Relaxed structures: Cmcm KCuO2(110) on P4mm BaTiO3(110)

2 cells of KCuO2(110) on 3 of BaTiO3(110), with [001] along [1-10]; the film is strained by +4.0% and −2.0% in the plane and +0.0% along its normal. The learned potential PET-MAD placed the film on the substrate, for up to three pairs of terminations. DFT then relaxed up to 6 Å on each side of the interface, with the rest of the substrate held and the rest of the film rigid, and the same atoms of each slab alone.

The interface (21 Ba, 24 Cu, 24 K, 111 O and 21 Ti atoms), relaxed in r2SCAN+rVV10:
201
Lattice="0 5.6231 0 -12.1137 0 0 0 0 57.6" pbc="T T F"
O -10.14 1.396 7.114
O -6.103 1.396 7.114
O -2.065 1.396 7.114
Ba -8.078 5.618 8.135
Ba -4.04 5.618 8.135
Ba -0.002 5.618 8.135
O -8.149 2.929 8.297
O -4.111 2.929 8.297
O -0.073 2.929 8.297
Ti -10.055 2.592 8.378
Ti -6.017 2.592 8.378
Ti -1.979 2.592 8.378
O -10.158 4.353 9.62
O -6.12 4.353 9.62
O -2.082 4.353 9.62
O -10.129 1.456 9.784
O -6.091 1.456 9.784
O -2.053 1.456 9.784
Ba -12.098 2.79 11.134
Ba -8.06 2.79 11.134
Ba -4.022 2.79 11.134
Ti -10.01 5.542 11.09
Ti -5.972 5.542 11.09
Ti -1.934 5.542 11.09
O -8.167 5.612 11.088
O -4.129 5.612 11.088
O -0.091 5.612 11.088
O -10.139 1.406 12.516
O -6.101 1.406 12.516
O -2.063 1.406 12.516
O -10.139 4.217 12.516
O -6.101 4.217 12.516
O -2.063 4.217 12.516
Ba -12.101 0 13.922
Ba -8.063 0 13.922
Ba -4.025 0 13.922
Ti -10.026 2.812 13.922
O -8.161 2.812 13.922
Ti -5.989 2.812 13.922
O -4.123 2.812 13.922
Ti -1.951 2.812 13.922
O -0.085 2.812 13.922
O -10.139 1.406 15.328
O -6.101 1.406 15.328
O -2.063 1.406 15.328
O -10.139 4.217 15.328
O -6.101 4.217 15.328
O -2.063 4.217 15.328
Ti -10.026 0 16.734
O -8.161 0 16.734
Ti -5.989 0 16.734
O -4.123 0 16.734
Ti -1.951 0 16.734
O -0.085 0 16.734
Ba -12.101 2.812 16.734
Ba -8.063 2.812 16.734
Ba -4.025 2.812 16.734
O -10.139 1.406 18.139
O -6.101 1.406 18.139
O -2.063 1.406 18.139
O -10.139 4.217 18.139
O -6.101 4.217 18.139
O -2.063 4.217 18.139
Ba -12.101 0 19.545
Ba -8.063 0 19.545
Ba -4.025 0 19.545
Ti -10.026 2.812 19.545
O -8.161 2.812 19.545
Ti -5.989 2.812 19.545
O -4.123 2.812 19.545
Ti -1.951 2.812 19.545
O -0.085 2.812 19.545
O -6.106 1.448 20.937
O -2.071 1.449 20.902
O -10.143 1.454 20.927
O -10.131 4.248 20.976
O -6.099 4.244 20.994
O -2.062 4.241 20.999
O -4.126 0.047 22.349
Ba -12.089 2.832 22.313
Ba -8.071 2.84 22.33
Ba -4.028 2.835 22.319
O -8.179 0.035 22.39
O -0.09 0.036 22.358
Ti -10.035 5.586 22.368
Ti -5.94 5.592 22.378
Ti -1.93 5.574 22.398
O -2.022 1.56 23.574
O -10.12 1.52 23.673
O -6.122 1.508 23.683
O -10.193 4.431 23.85
O -6.085 4.406 23.89
O -2.088 4.448 23.91
Ti -5.966 2.699 25.026
Ti -1.984 2.654 24.969
Ti -10.09 2.689 25.051
O -4.072 2.892 25.128
O -0.073 2.97 25.126
Ba -8.091 0.085 25.208
O -8.202 3.065 25.154
Ba -12.075 0.036 25.524
Ba -4.089 0.064 25.801
O -2.001 1.424 26.253
O -10.106 1.527 26.369
O -6.226 1.611 26.389
K -8.149 2.641 27.992
O -4.221 4.215 28.238
K -2.098 2.834 28.322
O -4.098 1.284 28.5
O -9.97 4.417 28.839
Cu -5.182 2.739 28.878
O -0.211 4.435 28.904
Cu -5.237 5.561 28.955
Cu -11.137 0.209 29.116
Cu -11.137 3.012 29.09
O -9.989 1.608 29.417
O -0.199 1.6 29.384
O -6.283 4.112 29.408
O -6.189 1.376 29.585
K -2.231 0.022 30.159
K -8.209 5.564 30.369
K -6.289 2.735 31.891
K -0.164 2.658 31.938
O -2.299 1.267 32.642
O -2.305 4.134 32.619
O -8.327 1.269 32.732
O -8.341 4.135 32.699
Cu -9.412 2.698 33.124
Cu -3.356 2.698 33.124
Cu -9.472 5.513 33.138
Cu -3.415 5.513 33.138
O -10.535 1.332 33.6
O -4.478 1.332 33.6
O -10.53 4.088 33.603
O -4.473 4.088 33.603
K -6.579 5.505 34.326
K -0.522 5.505 34.326
K -10.84 2.702 35.964
K -4.783 2.702 35.964
O -6.883 1.256 36.688
O -0.826 1.256 36.688
O -6.889 4.122 36.686
O -0.832 4.122 36.686
Cu -7.946 2.698 37.155
Cu -1.889 2.698 37.155
Cu -8.005 5.513 37.169
Cu -1.949 5.513 37.169
O -9.069 1.332 37.631
O -3.012 1.332 37.631
O -9.064 4.088 37.634
O -3.007 4.088 37.634
K -11.17 5.505 38.357
K -5.113 5.505 38.357
K -9.374 2.702 39.995
K -3.317 2.702 39.995
O -11.473 1.256 40.719
O -5.416 1.256 40.719
O -11.48 4.122 40.717
O -5.423 4.122 40.717
Cu -6.48 2.698 41.186
Cu -0.423 2.698 41.186
Cu -6.539 5.513 41.2
Cu -0.482 5.513 41.2
O -7.603 1.332 41.662
O -1.546 1.332 41.662
O -7.598 4.088 41.665
O -1.541 4.088 41.665
K -9.703 5.505 42.388
K -3.647 5.505 42.388
K -7.908 2.702 44.026
K -1.851 2.702 44.026
O -10.013 4.122 44.748
O -3.957 4.122 44.748
O -10.007 1.256 44.75
O -3.95 1.256 44.75
Cu -11.071 2.698 45.217
Cu -5.014 2.698 45.217
Cu -11.13 5.513 45.231
Cu -5.073 5.513 45.231
O -6.137 1.332 45.693
O -0.08 1.332 45.693
O -6.132 4.088 45.696
O -0.075 4.088 45.696
K -8.218 5.515 46.476
K -2.161 5.515 46.476
K -6.311 2.704 48.068
K -0.254 2.704 48.068
O -8.341 1.281 49.002
O -2.284 1.281 49.002
O -8.34 4.125 49.003
O -2.283 4.125 49.003
Cu -9.463 2.704 49.348
Cu -3.406 2.704 49.348
Cu -9.505 5.515 49.33
Cu -3.448 5.515 49.33
O -10.621 1.318 49.645
O -4.564 1.318 49.645
O -10.621 4.09 49.648
O -4.564 4.09 49.648
K -6.544 5.511 50.471
K -0.487 5.511 50.471

The strained slab of Cmcm KCuO2(110) alone (24 Cu, 24 K and 48 O atoms), relaxed in r2SCAN+rVV10:
96
Lattice="0 5.6231 0 -12.1137 0 0 0 0 35.84" pbc="T T F"
K -7.868 2.654 6.668
K -1.812 2.655 6.663
O -9.827 1.232 7.485
O -3.77 1.233 7.482
O -9.826 4.078 7.485
O -3.77 4.078 7.482
Cu -10.946 2.655 7.788
Cu -4.888 2.655 7.788
Cu -10.99 5.467 7.777
Cu -4.933 5.467 7.777
O -6.058 1.273 8.109
O -0.003 1.272 8.105
O -6.058 4.038 8.109
O -0.003 4.037 8.106
K -8.077 5.468 9.031
K -2.021 5.468 9.03
K -6.19 2.661 10.626
K -0.134 2.661 10.625
O -8.264 1.227 11.421
O -2.207 1.227 11.42
O -8.264 4.093 11.422
O -2.208 4.093 11.422
Cu -9.331 2.658 11.872
Cu -3.274 2.658 11.872
Cu -9.39 5.473 11.886
Cu -3.333 5.473 11.886
O -10.454 1.291 12.348
O -4.397 1.291 12.348
O -10.449 4.048 12.351
O -4.392 4.048 12.351
K -6.497 5.464 13.074
K -0.44 5.464 13.074
K -10.758 2.662 14.712
K -4.702 2.662 14.712
O -6.801 1.216 15.436
O -0.744 1.216 15.436
O -6.807 4.082 15.434
O -0.75 4.082 15.434
Cu -7.864 2.658 15.903
Cu -1.808 2.658 15.903
Cu -7.924 5.473 15.917
Cu -1.867 5.473 15.917
O -8.987 1.291 16.379
O -2.93 1.291 16.379
O -8.982 4.048 16.382
O -2.925 4.048 16.382
K -11.088 5.464 17.105
K -5.031 5.464 17.105
K -9.292 2.662 18.743
K -3.236 2.662 18.743
O -11.392 1.216 19.467
O -5.335 1.216 19.467
O -11.398 4.082 19.465
O -5.341 4.082 19.465
Cu -6.398 2.658 19.934
Cu -0.342 2.658 19.934
Cu -6.458 5.473 19.948
Cu -0.401 5.473 19.948
O -7.521 1.291 20.41
O -1.464 1.291 20.41
O -7.516 4.048 20.413
O -1.459 4.048 20.413
K -9.622 5.464 21.136
K -3.565 5.464 21.136
K -7.826 2.662 22.774
K -1.769 2.662 22.774
O -9.925 1.216 23.498
O -3.869 1.216 23.498
O -9.932 4.082 23.496
O -3.875 4.082 23.496
Cu -10.989 2.658 23.965
Cu -4.932 2.658 23.965
Cu -11.048 5.473 23.979
Cu -4.991 5.473 23.979
O -12.112 1.291 24.441
O -6.055 1.291 24.441
O -12.107 4.048 24.444
O -6.05 4.048 24.444
K -8.136 5.474 25.224
K -2.079 5.474 25.224
K -6.229 2.664 26.816
K -0.173 2.664 26.816
O -8.259 1.241 27.75
O -2.202 1.241 27.75
O -8.258 4.085 27.751
O -2.202 4.085 27.751
Cu -9.381 2.664 28.096
Cu -3.324 2.664 28.096
Cu -9.423 5.475 28.078
Cu -3.366 5.475 28.078
O -10.54 1.278 28.393
O -4.483 1.278 28.393
O -10.539 4.05 28.396
O -4.482 4.05 28.396
K -6.462 5.471 29.219
K -0.405 5.471 29.219
